Relaxed structures: Pmmm KAuO2(010) on Pm-3m SrTiO3(110)

4 cells of KAuO2(010) on 3 of SrTiO3(110), with [001] along [1-10]; the film is strained by −3.3% and −5.0% in the plane and +5.1% along its normal. The learned potential PET-MAD placed the film on the substrate, for up to three pairs of terminations. DFT then relaxed up to 6 Å on each side of the interface, with the rest of the substrate held and the rest of the film rigid, and the same atoms of each slab alone.

The interface (28 Au, 28 K, 119 O, 21 Sr and 21 Ti atoms), relaxed in r2SCAN+rVV10:
217
Lattice="0 5.5182 0 -11.7059 0 0 0 0 60.48" pbc="T T F"
O -9.752 4.438 6.917
O -5.85 4.438 6.917
O -1.948 4.438 6.917
O -11.704 2.602 7.823
O -7.802 2.602 7.823
O -3.9 2.602 7.823
Ti -9.754 3.034 7.946
Ti -5.852 3.034 7.946
Ti -1.95 3.034 7.946
Sr -11.704 0.075 7.999
Sr -7.802 0.075 7.999
Sr -3.901 0.075 7.999
O -9.754 1.203 9.236
O -5.852 1.203 9.236
O -1.95 1.203 9.236
O -9.755 3.964 9.496
O -5.854 3.964 9.496
O -1.952 3.964 9.496
Ti -9.753 0.065 10.723
Ti -5.851 0.065 10.723
Ti -1.949 0.065 10.723
O -7.804 5.502 10.731
O -3.902 5.502 10.731
O 0 5.502 10.731
Sr -11.705 2.793 10.769
Sr -7.803 2.793 10.769
Sr -3.901 2.793 10.769
O -9.755 1.38 12.116
O -5.853 1.38 12.116
O -1.951 1.38 12.116
O -9.755 4.139 12.116
O -5.853 4.139 12.116
O -1.951 4.139 12.116
Sr -7.804 0 13.495
Sr -3.902 0 13.495
Sr 0 0 13.495
Ti -9.755 2.759 13.495
O -7.804 2.759 13.495
Ti -5.853 2.759 13.495
O -3.902 2.759 13.495
Ti -1.951 2.759 13.495
O 0 2.759 13.495
O -9.755 1.38 14.875
O -5.853 1.38 14.875
O -1.951 1.38 14.875
O -9.755 4.139 14.875
O -5.853 4.139 14.875
O -1.951 4.139 14.875
Ti -9.755 0 16.254
O -7.804 0 16.254
Ti -5.853 0 16.254
O -3.902 0 16.254
Ti -1.951 0 16.254
O 0 0 16.254
Sr -7.804 2.759 16.254
Sr -3.902 2.759 16.254
Sr 0 2.759 16.254
O -9.755 1.38 17.634
O -5.853 1.38 17.634
O -1.951 1.38 17.634
O -9.755 4.139 17.634
O -5.853 4.139 17.634
O -1.951 4.139 17.634
Sr -7.804 0 19.013
Sr -3.902 0 19.013
Sr 0 0 19.013
Ti -9.755 2.759 19.013
O -7.804 2.759 19.013
Ti -5.853 2.759 19.013
O -3.902 2.759 19.013
Ti -1.951 2.759 19.013
O 0 2.759 19.013
O -1.951 4.168 20.337
O -9.757 4.145 20.354
O -5.85 4.145 20.354
O -9.762 1.392 20.461
O -5.846 1.392 20.461
O -1.951 1.409 20.486
Sr -11.689 2.755 21.729
Sr -7.804 2.753 21.717
Sr -3.92 2.755 21.729
Ti -9.759 0.03 21.787
Ti -5.851 0.03 21.787
Ti -1.952 0.027 21.792
O -7.804 5.472 21.777
O -3.902 5.452 21.804
O 0 5.452 21.804
O -9.724 3.906 23.008
O -5.884 3.906 23.009
O -1.951 3.873 22.965
O -9.757 1.14 23.309
O -5.851 1.14 23.309
O -1.951 1.108 23.351
Sr -7.804 0.004 24.46
Ti -9.745 2.944 24.543
Ti -5.863 2.944 24.544
Ti -1.951 2.93 24.491
O -11.7 2.557 24.642
O -3.909 2.557 24.643
Sr -11.687 5.515 24.552
Sr -3.922 5.515 24.551
O -7.804 2.503 24.701
O -9.706 4.329 25.614
O -5.903 4.329 25.614
O -1.951 4.329 25.571
K -7.812 3.852 27.933
K -1.96 3.854 28.179
Au -10.736 1.094 29.702
Au -7.812 1.095 29.682
Au -4.889 1.094 29.703
O -9.273 2.434 29.654
O -6.351 2.435 29.653
O -9.271 5.274 29.666
O -6.353 5.274 29.664
Au -1.959 1.095 29.843
O -3.423 2.428 29.808
O -0.495 2.428 29.806
O -3.422 5.279 29.811
O -0.496 5.279 29.808
K -10.725 3.854 31.496
K -7.812 3.854 31.544
K -4.9 3.854 31.496
K -1.959 3.855 31.653
Au -10.738 1.096 33.411
Au -7.813 1.096 33.392
Au -4.889 1.096 33.411
Au -1.96 1.097 33.438
O -9.275 2.444 33.392
O -6.351 2.444 33.391
O -3.426 2.442 33.436
O -0.494 2.442 33.436
O -9.275 5.267 33.392
O -6.351 5.267 33.391
O -3.426 5.27 33.436
O -0.494 5.27 33.436
K -10.74 3.856 35.249
K -7.813 3.856 35.249
K -4.887 3.856 35.249
K -1.96 3.856 35.249
Au -10.74 1.096 37.098
Au -7.814 1.096 37.098
Au -4.887 1.096 37.098
Au -1.961 1.096 37.098
O -9.277 2.448 37.098
O -6.35 2.448 37.098
O -3.424 2.448 37.098
O -0.497 2.448 37.098
O -9.277 5.262 37.097
O -6.351 5.262 37.097
O -3.424 5.262 37.097
O -0.497 5.262 37.097
K -10.74 3.856 38.947
K -7.813 3.856 38.947
K -4.887 3.856 38.947
K -1.96 3.856 38.947
Au -10.74 1.096 40.795
Au -7.814 1.096 40.795
Au -4.887 1.096 40.795
Au -1.961 1.096 40.795
O -9.277 2.448 40.796
O -6.35 2.448 40.796
O -3.424 2.448 40.796
O -0.497 2.448 40.796
O -9.277 5.262 40.794
O -6.351 5.262 40.794
O -3.424 5.262 40.794
O -0.497 5.262 40.794
K -10.74 3.856 42.644
K -7.813 3.856 42.644
K -4.887 3.856 42.644
K -1.96 3.856 42.644
Au -10.74 1.096 44.493
Au -7.814 1.096 44.493
Au -4.887 1.096 44.493
Au -1.961 1.096 44.493
O -9.277 2.448 44.493
O -6.35 2.448 44.493
O -3.424 2.448 44.493
O -0.497 2.448 44.493
O -9.277 5.262 44.492
O -6.351 5.262 44.492
O -3.424 5.262 44.492
O -0.497 5.262 44.492
K -10.74 3.856 46.342
K -7.813 3.856 46.342
K -4.887 3.856 46.342
K -1.96 3.856 46.342
Au -10.739 1.098 48.18
Au -7.813 1.098 48.178
Au -4.886 1.098 48.18
Au -1.96 1.098 48.178
O -9.276 2.446 48.184
O -6.35 2.446 48.184
O -3.423 2.446 48.184
O -0.497 2.446 48.184
O -9.275 5.266 48.18
O -6.349 5.267 48.179
O -3.422 5.266 48.18
O -0.496 5.267 48.179
K -10.734 3.857 49.997
K -4.881 3.857 49.997
K -7.81 3.858 50.086
K -1.957 3.858 50.086
Au -10.735 1.098 51.826
Au -4.882 1.098 51.826
Au -7.809 1.097 51.905
Au -1.956 1.097 51.905
O -9.274 2.443 51.876
O -6.343 2.443 51.864
O -3.421 2.443 51.876
O -0.49 2.443 51.864
O -9.276 5.269 51.878
O -6.341 5.271 51.865
O -3.423 5.269 51.878
O -0.488 5.271 51.865
K -10.74 3.855 53.519
K -4.887 3.855 53.519

The strained slab of Pmmm KAuO2(010) alone (28 Au, 28 K and 56 O atoms), relaxed in r2SCAN+rVV10:
112
Lattice="0 5.5182 0 -11.7059 0 0 0 0 40.32" pbc="T T F"
K -7.815 3.862 7.486
K -1.962 3.862 7.488
Au -10.738 1.103 9.06
Au -7.811 1.103 9.121
Au -4.885 1.103 9.059
Au -1.959 1.103 9.124
O -9.273 2.444 9.085
O -6.35 2.444 9.078
O -3.42 2.444 9.086
O -0.497 2.444 9.08
O -9.273 5.28 9.085
O -6.35 5.28 9.078
O -3.42 5.28 9.087
O -0.497 5.28 9.08
K -10.74 3.862 10.864
K -4.887 3.862 10.864
K -7.813 3.862 10.977
K -1.96 3.862 10.979
Au -10.741 1.103 12.769
Au -7.814 1.102 12.774
Au -4.888 1.103 12.769
Au -1.962 1.102 12.775
O -9.279 2.45 12.77
O -6.35 2.45 12.77
O -3.426 2.45 12.771
O -0.497 2.45 12.77
O -9.279 5.274 12.771
O -6.35 5.274 12.77
O -3.426 5.274 12.772
O -0.497 5.274 12.771
K -10.742 3.861 14.614
K -7.815 3.861 14.614
K -4.889 3.861 14.614
K -1.962 3.861 14.614
Au -10.742 1.102 16.463
Au -7.816 1.102 16.463
Au -4.889 1.102 16.463
Au -1.963 1.102 16.463
O -9.279 2.454 16.464
O -6.352 2.454 16.464
O -3.426 2.454 16.464
O -0.499 2.454 16.464
O -9.279 5.267 16.462
O -6.353 5.267 16.462
O -3.426 5.267 16.462
O -0.499 5.267 16.462
K -10.742 3.861 18.312
K -7.815 3.861 18.312
K -4.889 3.861 18.312
K -1.962 3.861 18.312
Au -10.742 1.102 20.161
Au -7.816 1.102 20.161
Au -4.889 1.102 20.161
Au -1.963 1.102 20.161
O -9.279 2.454 20.161
O -6.352 2.454 20.161
O -3.426 2.454 20.161
O -0.499 2.454 20.161
O -9.279 5.267 20.16
O -6.353 5.267 20.16
O -3.426 5.267 20.16
O -0.499 5.267 20.16
K -10.742 3.861 22.01
K -7.815 3.861 22.01
K -4.889 3.861 22.01
K -1.962 3.861 22.01
Au -10.742 1.102 23.858
Au -7.816 1.102 23.858
Au -4.889 1.102 23.858
Au -1.963 1.102 23.858
O -9.279 2.454 23.859
O -6.352 2.454 23.859
O -3.426 2.454 23.859
O -0.499 2.454 23.859
O -9.279 5.267 23.858
O -6.353 5.267 23.858
O -3.426 5.267 23.858
O -0.499 5.267 23.858
K -10.742 3.861 25.707
K -7.815 3.861 25.707
K -4.889 3.861 25.707
K -1.962 3.861 25.707
Au -10.741 1.103 27.545
Au -7.815 1.103 27.543
Au -4.888 1.103 27.545
Au -1.962 1.103 27.543
O -9.278 2.451 27.55
O -6.352 2.451 27.549
O -3.425 2.451 27.55
O -0.499 2.451 27.549
O -9.277 5.272 27.546
O -6.351 5.272 27.545
O -3.424 5.272 27.546
O -0.498 5.272 27.545
K -10.736 3.863 29.362
K -4.883 3.863 29.362
K -7.812 3.864 29.452
K -1.959 3.864 29.452
Au -10.737 1.104 31.192
Au -4.884 1.104 31.192
O -9.276 2.449 31.242
O -6.345 2.448 31.23
O -3.423 2.449 31.242
O -0.492 2.448 31.23
O -9.278 5.275 31.244
O -6.343 5.276 31.23
O -3.425 5.275 31.244
O -0.49 5.276 31.23
Au -7.811 1.103 31.27
Au -1.958 1.103 31.27
K -10.742 3.86 32.885
K -4.889 3.86 32.885
